Relaxed structures from a DFT study of an O vacancy near the interface of amorphous SiO2 on amorphous InGaZnO4 (model 2)

They can include metastable forms and reference structures, such as a clean host or a free molecule. Learned potentials proposed many of the starting structures, and made any amorphous part.

A periodic cell (Ga40In40O299Si70Zn40, charge +1, net moment 1 μB), relaxed in HSE06:
489
Lattice="11 11 0 -11 11 0 0 0 26.7144" pbc="T T T"
In -2.697 5.669 0.046
In 0.023 19.922 0.043
In 0.001 9.041 0.1
O 3.527 9.091 0.117
O 7.001 12.337 0.114
O -7.486 9.054 0.154
Zn 9.054 12.017 0.224
Zn -2.062 12.092 0.237
O -4.058 12.521 0.256
O -3.796 3.86 0.519
Zn -0.425 14.394 0.489
O -3.647 15.041 0.535
Zn -0.354 3.467 0.638
O 6.699 6.879 0.647
O -4.249 6.928 0.758
O 6.817 9.434 0.892
O -4.14 9.515 0.923
O 9.743 10.327 0.964
O -1.242 10.565 1.028
Zn 5.883 11.104 0.982
Ga -8.504 10.513 1.133
Ga 2.534 10.568 1.118
Zn -5.114 11.176 1.062
O -1.295 18.293 1.103
Zn 2.687 7.602 1.23
Zn 2.824 18.618 1.327
O -1.188 7.873 1.392
Zn 0.252 17.199 1.573
O -1.548 2.292 1.739
Zn 2.247 2.555 1.73
O 3.973 6.279 1.701
O -1.587 13.428 1.746
Zn 2.211 13.667 1.668
O -6.81 11.002 1.826
O 4.222 11.042 1.813
O 4.043 17.238 1.768
O 1.39 20.107 1.777
O 1.51 9.199 1.851
O 0.73 15.224 1.885
O 0.913 4.058 2.035
O -1.967 5.307 2.044
O 1.602 11.923 2.129
In 8.538 9.111 2.227
O -9.435 11.819 2.17
Zn -0.248 6.517 2.331
In -2.466 9.234 2.314
Zn -0.467 11.791 2.448
Zn -0.487 0.715 2.509
In 5.761 6.648 2.524
In -3.102 3.412 2.583
In -5.189 6.679 2.623
In -3.198 14.371 2.652
O -7.525 14.342 2.911
O 1.534 6.843 2.956
O 3.338 14.367 2.987
O 1.498 17.774 2.951
In 2.882 5.273 3.204
O 7.495 7.657 3.348
O -4.474 12.943 3.38
O 6.552 13.031 3.353
In 2.962 16.338 3.355
O -3.476 7.637 3.491
Ga -6.486 10.222 3.502
Ga 4.543 10.296 3.489
O 8.917 10.774 3.472
O -4.24 16.04 3.489
O -2.101 10.838 3.57
O -4.227 5.072 3.661
Ga 1.697 8.586 3.673
O -7.558 8.744 3.704
Ga 1.522 19.514 3.663
Ga -2.466 5.954 3.812
O 3.592 8.764 3.798
O -4.682 10.157 3.774
O 6.338 10.222 3.78
In 0.09 14.744 3.841
In 0.107 3.616 3.884
Zn -6.292 13.338 3.965
Zn 4.736 13.434 3.967
O 0.13 12.742 4.191
O 0.132 1.636 4.275
Zn -9.144 11.774 4.29
Zn 1.889 11.889 4.274
O -1.888 15.245 4.254
Ga -2.627 17.166 4.317
O -1.851 4.039 4.364
O 4.491 6.247 4.421
O -0.873 6.656 4.398
Ga 7.343 11.696 4.387
O -7.198 11.589 4.515
Ga -3.698 11.636 4.476
O 3.846 11.65 4.523
O 4.501 17.343 4.465
O 0.948 10.021 4.618
O -1.003 17.89 4.64
O 0.837 20.973 4.609
O 1.575 4.654 5.084
Zn -4.122 8.675 5.146
Zn 6.923 8.746 5.075
Zn -0.918 11.155 5.142
O 1.546 15.705 5.108
Zn 10.005 11.012 5.171
Ga -5.249 16.039 5.201
Ga 5.762 16.159 5.348
Ga 3.82 7.702 5.511
Ga -7.317 7.765 5.495
O -6.455 14.613 5.506
O 4.522 14.725 5.504
O 1.876 7.776 5.586
O -2.393 12.403 5.621
O 8.599 12.354 5.602
O 1.763 18.791 5.566
O -3.962 17.569 5.695
O -5.997 9.036 5.973
Ga 2.783 3.619 6.135
In 0.287 6.361 6.112
O 5.163 8.965 6.05
O -2.699 9.591 6.118
O 8.361 9.619 6.068
Ga 2.763 14.656 6.149
O -4.357 6.735 6.166
O -4.831 11.921 6.246
In 0.223 17.375 6.192
O 6.167 11.985 6.279
O -8.638 12.815 6.303
O 2.318 12.857 6.254
In -1.977 3.243 6.386
O -3.959 4.222 6.427
In -1.977 14.257 6.416
O -4.011 15.17 6.385
Ga 1.117 9.513 6.457
In -6.728 11.079 6.536
In 4.332 11.085 6.541
Ga 1.05 20.487 6.478
O 0.005 11.01 6.895
O 10.983 10.991 6.927
O -1.441 5.314 7.082
O 4.198 6.674 7.083
O 3.922 17.723 7.06
O 2.729 9.902 7.248
O -1.516 16.287 7.183
Ga -3.249 5.797 7.337
O -8.339 9.876 7.275
Zn -3.126 11.38 7.294
Zn 7.864 11.394 7.284
Zn -4.842 13.636 7.298
Zn 6.192 13.687 7.333
Ga -3.326 16.751 7.282
Ga 0.875 1.505 7.41
O -0.119 3.042 7.363
O -0.109 8.349 7.423
Ga 0.878 12.529 7.411
O -0.134 14.054 7.403
Zn -5.46 7.745 7.508
O -0.193 19.338 7.474
Zn 5.689 7.854 7.641
Ga -1.936 8.841 7.579
Ga -2.03 19.81 7.574
O 2.883 4.16 7.87
O 2.829 15.148 7.901
O 1.103 6.106 8.14
O -2.948 13.266 8.133
O 8.075 13.274 8.129
O 1.024 17.098 8.215
O -3.161 18.463 8.178
Ga 3.028 5.998 8.344
O -2.764 7.398 8.344
Ga 2.937 16.983 8.393
Zn -0.053 4.55 8.6
O -6.61 11.61 8.595
O 4.377 11.671 8.607
Zn -0.086 15.526 8.692
O -2.617 10.114 8.791
O 8.339 10.1 8.787
Zn -7.686 13.537 8.88
Zn 3.319 13.538 8.884
O -5.597 14.037 9.018
O 5.415 14.088 9.043
O -3.878 16.236 9.032
O -3.821 5.277 9.075
O -5.586 8.752 9.065
O -9.365 12.491 9.089
O 1.636 12.473 9.085
Ga 0.669 7.823 9.216
O 5.337 8.838 9.181
In -7.472 9.695 9.179
In 3.467 9.781 9.206
Ga 0.6 18.833 9.238
O 2.574 7.757 9.511
O 2.516 18.751 9.566
Ga -2.402 2.709 9.822
O 4.158 5.772 9.836
Ga -2.293 6.2 9.826
Ga -2.423 13.676 9.829
O 4.152 16.788 9.824
Ga -2.426 17.146 9.822
Ga -5.397 15.62 9.938
Ga 5.643 15.685 9.933
O 0.522 9.592 10.021
Zn -1.167 10.567 10.032
Zn 9.787 10.571 10.025
O -1.511 4.4 10.123
O -0.89 18.159 10.07
O 0.442 20.55 10.112
O -1.056 1.505 10.179
O -0.674 7.092 10.22
O -1.05 12.506 10.183
O -1.583 15.386 10.175
In -3.971 8.971 10.301
In 6.96 9.011 10.383
In -5.77 12.322 10.435
In 5.243 12.382 10.447
Ga 0.668 2 10.539
Ga 0.678 12.994 10.538
O 1.03 3.8 10.887
O -7.293 13.688 10.852
O 3.667 13.682 10.857
O 1.003 14.808 10.865
Ga 3.682 7.1 11.142
O -7.529 10.587 11.056
O 3.442 10.621 11.092
O -3.667 13.143 11.11
O 7.354 13.182 11.115
O -3.134 7.149 11.181
O -3.21 18.144 11.17
Ga 3.672 18.085 11.158
O -4.915 10.63 11.311
O 6.054 10.697 11.356
O -2.282 9.746 11.527
O 8.666 9.761 11.543
Ga 2.72 3.918 11.69
Ga 2.698 14.93 11.686
O -5.072 15.753 11.748
In -9.446 10.123 11.765
In 1.53 10.119 11.762
O 5.915 15.775 11.757
Zn -0.434 4.675 11.922
O -5.723 7.868 11.882
O 5.262 7.891 11.928
Zn -0.479 15.648 11.934
O 0.903 1.107 12.114
O 0.899 12.112 12.123
O 2.663 8.275 12.25
In -1.399 18.976 12.209
O 2.983 5.69 12.254
In -1.367 7.957 12.257
O 2.964 16.693 12.256
O 2.695 19.284 12.287
In -3.379 11.407 12.436
In 7.604 11.45 12.464
In -6.622 9.643 12.749
Zn -4.097 14.385 12.684
Zn 6.909 14.417 12.688
O -0.229 17.36 12.686
O -0.249 6.319 12.828
In -4.333 6.439 12.78
In 4.347 9.672 12.779
In -4.353 17.426 12.795
Zn 1.444 7.047 13.164
Zn 1.422 18.094 13.198
O 0.284 9.068 13.307
O 0.288 20.046 13.326
O 2.592 3.424 13.457
O -4.816 12.816 13.49
O 6.179 12.858 13.507
O 2.568 14.446 13.457
O -0.669 3.458 13.617
O -2.929 4.734 13.572
O -0.678 14.47 13.623
O -2.943 15.723 13.567
O -2.858 7.585 13.833
O -8.594 10.5 13.804
O 2.425 10.471 13.812
O -2.848 18.571 13.828
In 0.947 2.111 13.899
O -2.041 11.689 13.864
O 8.945 11.675 13.89
In 0.941 13.121 13.904
O -5.445 10.468 14.188
O 5.556 10.5 14.2
In 3.442 5.089 14.28
In 3.44 16.108 14.279
O -5.738 6.225 14.422
O 5.258 6.209 14.432
Si 1.118 9.85 14.495
Si 1.112 20.861 14.5
Si -1.829 4.084 14.595
Si -1.849 15.08 14.6
Si -5.4 11.976 14.756
Si 5.593 12.009 14.767
O -10.863 11.063 15.018
O 0.156 11.068 15.002
O 2.145 6.512 15.064
O 2.148 17.535 15.082
Si 9.501 10.948 15.181
Si -1.482 10.959 15.153
O -6.837 12.559 15.234
O 4.141 12.573 15.224
O -2.015 9.464 15.348
Si -2.84 8.093 15.367
O 8.982 9.446 15.374
Si -2.854 19.082 15.363
O -2.677 3 15.452
O -2.699 13.998 15.454
O -6.976 8.239 15.626
O 4.002 8.23 15.622
O 1.638 2.45 15.741
Si -5.707 7.239 15.72
Si 5.278 7.238 15.719
O 1.625 13.477 15.745
O -1.138 4.997 15.765
O -4.403 8.146 15.812
O 6.576 8.154 15.783
O 1.414 8.912 15.767
O -1.153 15.998 15.762
O 1.437 19.938 15.777
O -4.407 12.108 16.04
Si 2.497 7.76 16.05
O 6.572 12.161 16.061
Si -7.837 13.421 16.139
Si 3.152 13.434 16.14
Si 2.518 18.788 16.064
O 3.85 4.004 16.163
O 3.855 15.009 16.166
O -2.149 7.207 16.503
O 9.146 11.742 16.531
O -1.821 11.751 16.506
Si -3.027 12.814 16.496
Si 7.969 12.84 16.51
O -2.213 18.174 16.515
O -5.912 6.228 16.966
O 5.075 6.234 16.972
Si -1.602 5.818 17.085
Si -1.608 16.808 17.093
Si 4.66 4.743 17.421
Si 4.646 15.752 17.434
O 2.521 7.469 17.621
O 2.557 18.528 17.642
O -7.811 12.966 17.673
O 3.174 12.959 17.668
O -5.048 14.891 17.761
O 5.914 14.895 17.849
O -2.76 5.05 17.908
O -3.05 13.364 18.009
O 7.953 13.41 18.018
O -2.708 16.003 17.961
O -0.436 17.195 18.139
O -0.45 6.162 18.164
O -10.209 11.785 18.415
O 0.76 11.777 18.404
Si -3.61 3.827 18.515
Si -3.609 14.783 18.496
O 3.699 4.791 18.689
O 3.643 15.838 18.667
Si -8.947 12.777 18.795
Si 2.03 12.763 18.781
Si 2.575 7.89 19.179
Si 2.587 18.927 19.207
O -1.083 20.785 19.248
O 1.421 3.18 19.283
O -1.121 9.769 19.251
O 1.412 14.172 19.267
O 2.982 9.432 19.405
O -7.988 9.457 19.479
Si -0.13 11.041 19.555
Si 10.898 11.061 19.568
Si -0.144 6.534 19.717
Si -0.134 17.556 19.695
O 1.141 7.499 19.785
O 1.139 18.536 19.777
O 2.908 12.058 19.947
O 3.666 7.034 19.987
O -8.063 12.086 19.965
O 3.65 18.047 20.026
O -3.647 3.877 20.121
O -3.729 14.78 20.094
Si 3.808 5.448 20.171
Si 3.797 16.458 20.162
O -1.041 1.143 20.345
O -1.059 12.127 20.341
O -1.3 7.425 20.437
O -1.298 18.436 20.417
O 0.114 5.132 20.506
Si -8.403 10.62 20.536
Si 2.575 10.577 20.484
O 0.133 16.15 20.474
Si -1.696 8.986 20.595
O -10 10.534 20.647
O 0.98 10.495 20.615
Si 1.263 14.996 20.648
Si -1.68 20.001 20.579
Si 1.261 3.995 20.67
O 5.239 5.24 20.817
O 5.248 16.246 20.756
O 7.73 9.071 20.936
O 2.641 4.764 21.038
O -3.284 9.043 20.968
O 2.649 15.746 21.036
Si -4.509 15.409 21.359
Si 6.5 15.461 21.366
O 0.999 2.886 21.816
O -1.162 9.978 21.822
O 9.847 9.985 21.816
Si -1.596 11.584 21.776
Si 9.422 11.596 21.778
O 0.984 13.887 21.791
O 3.247 10.426 21.913
O -3.213 11.529 21.89
O 7.799 11.551 21.869
O -7.756 10.52 21.984
O -3.543 16.431 22.113
O -3.638 5.494 22.223
Si -3.726 10.003 22.229
Si 7.285 10.025 22.199
O 5.703 9.841 22.33
O -5.315 9.869 22.343
O -5.085 14.242 22.309
O 5.9 14.257 22.253
O -0.935 1.5 22.943
O -0.963 12.519 22.924
Si -6.56 10.61 23.038
Si 4.429 10.58 22.973
Si 0.473 2.266 23.199
Si 0.458 13.258 23.168
O 4.901 12.08 23.311
O -1.279 16.072 23.343
O -2.206 18.431 23.279
O -1.403 4.968 23.426
O -2.157 7.394 23.389
Si -2.689 16.885 23.391
Si -2.746 5.883 23.508
O -6.067 12.089 23.452
Si 5.334 13.595 23.586
O -3.113 9.727 23.713
O 7.916 9.776 23.689
Si -5.648 13.624 23.669
O -9.591 12.232 24.043
O 1.373 12.203 24.01
O 3.971 14.299 24.172
O -7.005 14.354 24.227
O 0.456 14.459 24.237
O 0.444 3.463 24.266
O 0.904 5.994 24.325
O 3.874 9.922 24.328
O 1.036 16.97 24.34
Si -2.115 19.651 24.332
Si -2.094 8.66 24.396
O -7.101 9.88 24.365
Si -0.253 4.877 24.528
Si -0.175 15.903 24.473
O 6.475 13.755 24.736
O 3.178 7.369 24.797
O -4.498 13.83 24.808
O -3.44 16.608 24.761
O -0.653 20.029 24.838
O -3.503 5.639 24.884
O -0.666 9.168 24.871
O 3.266 18.324 24.877
Si 3.968 8.682 25.344
Si 2.038 6.384 25.407
O 5.554 8.344 25.412
Si -6.966 8.664 25.399
Si 2.166 17.291 25.445
O -5.385 8.363 25.506
Si 1.177 12.235 25.631
Si 1.244 1.271 25.668
Si 3.495 3.554 25.747
O 8.125 8.169 25.72
Si 3.497 14.428 25.702
O -2.802 8.18 25.804
O 2.764 4.98 25.913
O 2.874 15.896 25.942
O -0.775 15.919 26.009
O -0.824 4.876 26.064
O -0.267 12.76 26.143
O -0.189 1.776 26.227
O 2.329 13.358 26.233
O -9.43 10.805 26.256
O 1.526 10.801 26.267
O -8.584 13.377 26.274
Si 6.378 13.788 26.354
Si -4.593 13.989 26.42
Si 6.706 8.254 26.497
O 1.307 7.156 26.621
Si -4.207 8.279 26.576
In -2.596 16.907 26.582
O 4.765 14.01 26.654
O -6.191 14.295 26.706
O 1.401 17.987 26.709

A periodic cell (Ga40In40O299Si70Zn40), relaxed in HSE06:
489
Lattice="11 11 0 -11 11 0 0 0 26.7144" pbc="T T T"
In -2.691 5.66 0.048
O 1.402 17.964 0.016
In -0.003 9.03 0.085
O -7.49 9.062 0.149
O 3.52 9.072 0.119
O 6.981 12.341 0.111
In -0.009 20.003 0.069
Zn -2.076 12.096 0.239
Zn 9.016 12.059 0.213
O -4.079 12.446 0.16
In -2.569 16.802 0.157
O -3.799 3.859 0.525
Zn -0.406 14.377 0.537
Zn -0.352 3.468 0.637
O -3.735 14.956 0.565
O -4.247 6.907 0.745
O 6.699 6.885 0.692
O 6.802 9.433 0.923
O -4.157 9.484 0.93
O 9.73 10.43 0.993
O -1.256 10.547 1.003
Zn 5.875 11.1 0.989
Ga -8.499 10.523 1.138
Ga 2.535 10.545 1.106
Zn -5.117 11.153 1.051
Zn 2.692 7.585 1.242
O -1.214 18.543 1.193
Zn 2.816 18.62 1.326
O -1.204 7.846 1.363
Zn 0.236 17.21 1.565
O -1.549 2.315 1.739
O 3.982 6.264 1.709
Zn 2.268 13.638 1.652
O 4.058 17.24 1.742
Zn 2.262 2.577 1.753
O 1.46 9.195 1.815
O -6.806 11.007 1.824
O 4.218 11.017 1.819
O -1.593 13.402 1.753
O 1.408 20.131 1.793
O 0.834 15.181 1.884
O 0.907 4.069 2.032
O -1.966 5.298 2.045
O 1.61 11.908 2.103
In 8.519 9.153 2.246
O -9.421 11.841 2.164
Zn -0.253 6.483 2.293
In -2.465 9.219 2.294
Zn -0.473 11.771 2.43
Zn -0.482 0.726 2.481
In -3.105 3.399 2.599
In 5.786 6.576 2.561
In -5.188 6.674 2.615
In -3.179 14.452 2.676
O 1.511 6.837 2.933
O 1.539 17.776 2.92
O -7.591 14.33 3.038
O 3.398 14.352 2.965
In 2.894 5.298 3.229
In 2.97 16.316 3.312
O 7.545 7.591 3.384
O -4.442 12.949 3.353
O 6.57 12.993 3.359
O -3.483 7.632 3.48
Ga -6.481 10.248 3.507
Ga 4.552 10.252 3.5
O 8.925 10.775 3.509
O -4.464 15.908 3.541
Ga -2.053 17.132 3.454
Ga 1.613 8.596 3.638
O -2.089 10.815 3.552
O -4.224 5.061 3.656
O -7.534 8.754 3.706
O 3.502 8.775 3.739
Ga 1.53 19.51 3.661
Ga -2.47 5.951 3.807
O -4.675 10.166 3.772
O 6.352 10.16 3.781
In 0.146 14.679 3.798
In 0.118 3.629 3.89
Zn -6.214 13.424 4.013
Zn 4.759 13.407 3.972
Zn 1.907 11.843 4.227
O 0.164 12.698 4.182
O 0.142 1.645 4.258
Zn -9.112 11.808 4.281
O -1.786 15.165 4.292
O -1.847 4.03 4.37
O 4.428 6.292 4.438
O -0.888 6.656 4.393
Ga -3.676 11.647 4.441
Ga 7.341 11.643 4.404
O 4.503 17.327 4.448
O -7.168 11.624 4.52
O 3.848 11.638 4.497
O -0.876 17.967 4.55
O 0.905 10.04 4.602
O 0.88 20.99 4.612
O 1.551 4.674 5.117
Zn 6.917 8.618 5.103
Zn -4.117 8.686 5.132
Zn -0.913 11.152 5.131
O 1.578 15.672 5.073
Zn 10.052 11.062 5.155
Ga -5.242 16.137 5.264
Ga 5.759 16.155 5.343
Ga 3.704 7.742 5.463
Ga -7.293 7.762 5.475
O 1.76 7.814 5.54
O 4.539 14.706 5.506
O 8.594 12.331 5.618
O -2.385 12.391 5.607
O -6.427 14.658 5.613
O 1.797 18.793 5.555
O -5.98 9.038 5.972
O 5.02 9.036 5.967
In 0.254 6.364 6.119
O 6.603 6.738 6.121
O -2.709 9.593 6.121
O 8.303 9.579 6.101
Ga 2.776 14.636 6.138
Ga 2.784 3.643 6.155
O -4.352 6.731 6.154
O -4.827 11.967 6.241
In 0.233 17.389 6.156
O 6.147 11.977 6.263
O -8.648 12.836 6.297
O 2.352 12.834 6.273
In -1.964 14.285 6.346
In -1.996 3.228 6.383
O -3.965 4.219 6.426
O -3.928 15.235 6.356
Ga 1.08 9.514 6.455
In -6.699 11.099 6.532
In 4.293 11.079 6.522
Ga 1.093 20.501 6.467
O -0.014 11.013 6.901
O -0.005 21.992 6.919
O 3.948 17.715 7.047
O -1.458 5.307 7.076
O 3.907 6.744 7.059
O -1.455 16.31 7.112
Zn -4.838 13.725 7.245
Ga -3.259 5.795 7.335
O -8.307 9.902 7.273
O 2.674 9.915 7.274
Zn -3.127 11.418 7.282
Zn 7.832 11.37 7.272
Zn 6.175 13.676 7.31
Ga -3.268 16.813 7.276
Ga 0.878 1.511 7.411
O -0.149 3.025 7.373
O -0.14 8.36 7.448
Ga 0.883 12.521 7.404
O -0.126 14.045 7.36
Zn -5.448 7.755 7.501
Zn 5.536 7.756 7.489
O -0.117 19.356 7.474
Ga -1.962 8.855 7.589
Ga -1.945 19.845 7.57
O 2.798 4.146 7.91
O 2.845 15.138 7.888
O -2.943 13.297 8.108
O 8.057 13.266 8.131
O 1.029 6.117 8.177
O 1.053 17.102 8.184
O -2.779 7.398 8.349
O -2.787 18.402 8.316
Ga 2.935 5.981 8.38
Ga 2.956 16.972 8.373
Zn -0.087 4.54 8.591
O -6.595 11.63 8.601
O 4.395 11.633 8.602
Zn -0.093 15.541 8.608
O -2.637 10.134 8.795
O 8.367 10.12 8.782
Zn -7.683 13.533 8.884
Zn 3.32 13.525 8.883
O -5.596 14.089 8.987
O 5.408 14.078 9.027
O -3.84 16.282 9.029
O -3.825 5.27 9.076
O -5.581 8.757 9.062
O 5.412 8.754 9.058
O -9.366 12.485 9.091
O 1.63 12.491 9.085
Ga 0.633 7.841 9.232
In -7.458 9.716 9.18
In 3.536 9.712 9.173
Ga 0.643 18.833 9.247
O 2.538 7.757 9.561
O 2.55 18.757 9.563
Ga -2.401 2.704 9.813
O 4.143 5.774 9.82
Ga -2.311 6.202 9.832
Ga -2.408 13.71 9.796
O 4.151 16.774 9.823
Ga -2.327 17.201 9.796
Ga -5.361 15.677 9.899
Ga 5.639 15.67 9.928
Zn -1.19 10.589 10.04
Zn 9.814 10.584 10.027
O -1.515 4.4 10.127
O 0.476 9.591 10.053
O -1.534 15.403 10.13
O 0.474 20.577 10.073
O -1.049 1.517 10.193
O -0.701 7.099 10.246
O -1.056 12.524 10.185
O -0.709 18.084 10.229
In -3.979 8.988 10.305
In 7.024 8.988 10.286
In -5.7 12.378 10.391
In 5.266 12.36 10.419
Ga 0.68 1.998 10.547
Ga 0.674 13.003 10.54
O 1.046 3.79 10.918
O -7.283 13.656 10.854
O 3.691 13.653 10.86
O 1.031 14.798 10.909
Ga 3.667 7.081 11.148
O -7.541 10.562 11.063
O 3.465 10.563 11.061
O -3.652 13.168 11.091
O 7.354 13.167 11.105
O -3.151 7.156 11.184
Ga 3.668 18.084 11.153
O -3.155 18.156 11.163
O -4.919 10.662 11.294
O 6.085 10.653 11.293
O -2.3 9.753 11.537
O 8.703 9.751 11.526
Ga 2.75 3.898 11.694
In 1.548 10.11 11.748
Ga 2.731 14.905 11.696
O -5.066 15.769 11.726
In -9.45 10.11 11.758
O 5.922 15.764 11.753
Zn -0.423 4.679 11.92
O -5.732 7.876 11.887
O 5.261 7.871 11.889
Zn -0.441 15.688 11.915
O 0.912 1.1 12.123
O 0.908 12.101 12.114
In -1.37 18.96 12.235
O 2.986 5.673 12.258
In -1.368 7.962 12.253
O 2.672 8.259 12.286
O 2.982 16.677 12.258
O 2.681 19.262 12.298
In -3.388 11.418 12.44
In 7.615 11.414 12.434
Zn -4.084 14.408 12.666
Zn 6.918 14.401 12.679
O -0.254 6.318 12.84
In -4.336 6.437 12.775
In 4.364 9.642 12.754
In -6.629 9.653 12.752
O -0.251 17.326 12.833
In -4.335 17.44 12.763
Zn 1.436 7.044 13.184
Zn 1.43 18.063 13.202
O 0.281 9.065 13.303
O 0.289 20.062 13.316
O 2.633 3.412 13.467
O -4.799 12.845 13.495
O 6.186 12.835 13.486
O 2.608 14.422 13.469
O -0.657 3.453 13.622
O -2.922 4.725 13.563
O -0.672 14.459 13.621
O -2.933 15.728 13.569
O -2.858 7.584 13.838
O -8.576 10.49 13.808
O 2.421 10.478 13.8
O -2.858 18.587 13.828
In 0.969 2.116 13.898
O -2.053 11.687 13.876
O 8.932 11.654 13.886
In 0.948 13.119 13.89
O -5.42 10.488 14.171
O 5.566 10.481 14.172
In 3.468 5.092 14.279
In 3.456 16.099 14.279
O -5.726 6.221 14.425
O 5.277 6.223 14.422
Si 1.117 9.851 14.484
Si 1.123 20.859 14.494
Si -1.823 4.079 14.589
Si -1.833 15.084 14.596
Si 5.605 11.988 14.748
Si -5.383 11.995 14.753
O -10.851 11.065 15.011
O 0.15 11.061 15.005
O 2.162 6.503 15.076
O 2.167 17.517 15.096
Si 9.513 10.943 15.172
Si -1.488 10.962 15.163
O 4.159 12.549 15.228
O -6.827 12.557 15.233
O -2.679 2.997 15.444
Si -2.839 8.091 15.371
O 9.006 9.438 15.387
O -2.023 9.468 15.366
Si -2.847 19.083 15.366
O -2.687 14.015 15.469
O -6.969 8.238 15.627
O 4.015 8.232 15.619
O 1.655 2.464 15.743
Si -5.703 7.234 15.722
Si 5.293 7.243 15.714
O 1.636 13.449 15.737
O -1.137 4.99 15.765
O -4.4 8.14 15.823
O 6.586 8.167 15.796
O 1.425 8.908 15.753
O -1.134 15.995 15.766
O 1.439 19.924 15.766
Si 2.511 7.763 16.048
O -4.402 12.132 16.049
O 6.588 12.135 16.041
Si -7.819 13.427 16.139
Si 3.162 13.415 16.132
Si 2.525 18.78 16.063
O 3.884 4.003 16.172
O 3.863 14.991 16.162
O -2.144 7.201 16.504
O 9.165 11.744 16.521
O -1.822 11.761 16.517
Si -3.021 12.836 16.512
Si 7.976 12.829 16.496
O -2.209 18.165 16.511
O -5.916 6.218 16.964
O 5.095 6.236 16.965
Si -1.599 5.811 17.084
Si -1.591 16.807 17.092
Si 4.677 4.753 17.435
Si 4.646 15.74 17.43
O 2.538 7.485 17.622
O 2.562 18.53 17.642
O -7.796 12.968 17.673
O 3.178 12.954 17.666
O -5.036 14.914 17.826
O 5.917 14.888 17.846
O -2.755 5.039 17.907
O -3.048 13.38 18.032
O 7.951 13.398 18.005
O -2.683 16.009 17.975
O -0.417 17.204 18.134
O -0.448 6.155 18.167
O -10.202 11.79 18.406
O 0.77 11.772 18.41
Si -3.606 3.815 18.508
Si -3.586 14.804 18.54
O 3.7 4.816 18.69
O 3.645 15.826 18.665
Si -8.937 12.778 18.79
Si 2.037 12.761 18.783
Si 2.583 7.898 19.182
Si 2.6 18.92 19.208
O -1.078 20.784 19.235
O 1.439 3.183 19.282
O -1.106 9.765 19.254
O 1.415 14.168 19.271
O 2.987 9.44 19.413
O -7.974 9.45 19.479
Si -0.12 11.04 19.562
Si 10.901 11.061 19.555
Si -0.135 6.532 19.716
Si -0.124 17.555 19.695
O 1.145 7.505 19.777
O 1.156 18.528 19.787
O 3.668 7.045 20.001
O -8.056 12.081 19.958
O 2.917 12.063 19.953
O 3.668 18.038 20.017
O -3.643 3.86 20.115
O -3.675 14.84 20.146
Si 3.825 5.459 20.178
Si 3.801 16.447 20.159
O -1.038 1.145 20.329
O -1.055 12.125 20.34
O -1.291 7.422 20.439
O -1.286 18.437 20.415
O 0.137 5.135 20.507
Si -8.399 10.615 20.529
Si 2.584 10.584 20.496
O 0.13 16.146 20.472
Si -1.689 8.984 20.596
O -9.996 10.53 20.629
O 0.988 10.502 20.627
Si -1.671 20.002 20.572
Si 1.282 3.994 20.672
Si 1.26 14.993 20.653
O 5.264 5.264 20.812
O 5.249 16.222 20.756
O 7.74 9.063 20.931
O 2.665 4.76 21.044
O -3.278 9.041 20.959
O 2.647 15.746 21.033
Si -4.515 15.415 21.409
Si 6.502 15.437 21.362
O 1.016 2.879 21.811
O -1.161 9.981 21.822
O 9.857 9.991 21.801
Si -1.598 11.586 21.775
Si 9.421 11.598 21.763
O 0.976 13.892 21.799
O 3.26 10.432 21.922
O -3.216 11.527 21.876
O 7.8 11.544 21.852
O -7.761 10.514 21.979
O -3.639 5.47 22.222
Si -3.729 10.001 22.218
Si 7.296 10.015 22.198
O 5.906 14.227 22.245
O 5.713 9.827 22.322
O -5.318 9.863 22.327
O -5.155 14.206 22.267
O -3.628 16.386 22.31
O -0.941 1.514 22.922
O -0.975 12.528 22.922
Si -6.565 10.592 23.034
Si 4.446 10.562 22.983
Si 0.472 2.265 23.191
Si 0.445 13.266 23.177
O 4.925 12.058 23.335
O -2.244 18.415 23.344
O -1.394 4.977 23.417
O -2.181 7.394 23.373
O -1.313 16.053 23.419
Si -2.747 5.875 23.503
O -6.078 12.066 23.463
Si -2.715 16.873 23.547
Si 5.343 13.581 23.587
O -3.115 9.73 23.702
O 7.933 9.78 23.682
Si -5.688 13.613 23.651
O -9.612 12.22 24.043
O 1.359 12.199 24.004
O -7.054 14.328 24.207
O 3.975 14.284 24.157
O 0.449 3.467 24.251
O 0.914 5.993 24.318
O 3.893 9.891 24.33
O 0.451 14.459 24.252
Si -2.104 8.655 24.386
O -7.111 9.854 24.351
O 1.022 16.967 24.352
Si -2.117 19.659 24.371
Si -0.246 4.88 24.521
Si -0.183 15.899 24.528
O 6.481 13.766 24.736
O 3.196 7.346 24.801
O -4.539 13.86 24.779
O -0.645 20.058 24.839
O -3.495 5.628 24.883
O -0.669 9.145 24.854
O 3.254 18.312 24.885
O -3.359 16.639 24.973
Si 2.046 6.372 25.409
O 5.568 8.322 25.438
Si -6.977 8.65 25.399
Si 3.986 8.657 25.355
O -5.395 8.347 25.502
Si 2.152 17.282 25.46
Si 1.175 12.225 25.628
Si 1.208 1.265 25.668
Si 3.46 3.523 25.733
Si 3.493 14.419 25.686
O -2.815 8.182 25.791
O 8.144 8.245 25.773
O 2.758 4.961 25.912
O 2.871 15.882 25.927
O -0.818 4.878 26.056
O -0.724 15.921 26.082
O -0.224 1.79 26.202
O 1.532 10.786 26.247
O -0.26 12.753 26.154
O 2.341 13.337 26.218
O 2.37 2.37 26.274
O -9.462 10.805 26.27
Si 6.371 13.795 26.355
Si -4.636 13.932 26.402
Si 6.726 8.244 26.526
O 1.313 7.142 26.619
Si -4.216 8.262 26.57
O 4.76 14.014 26.645
O -6.241 14.211 26.691
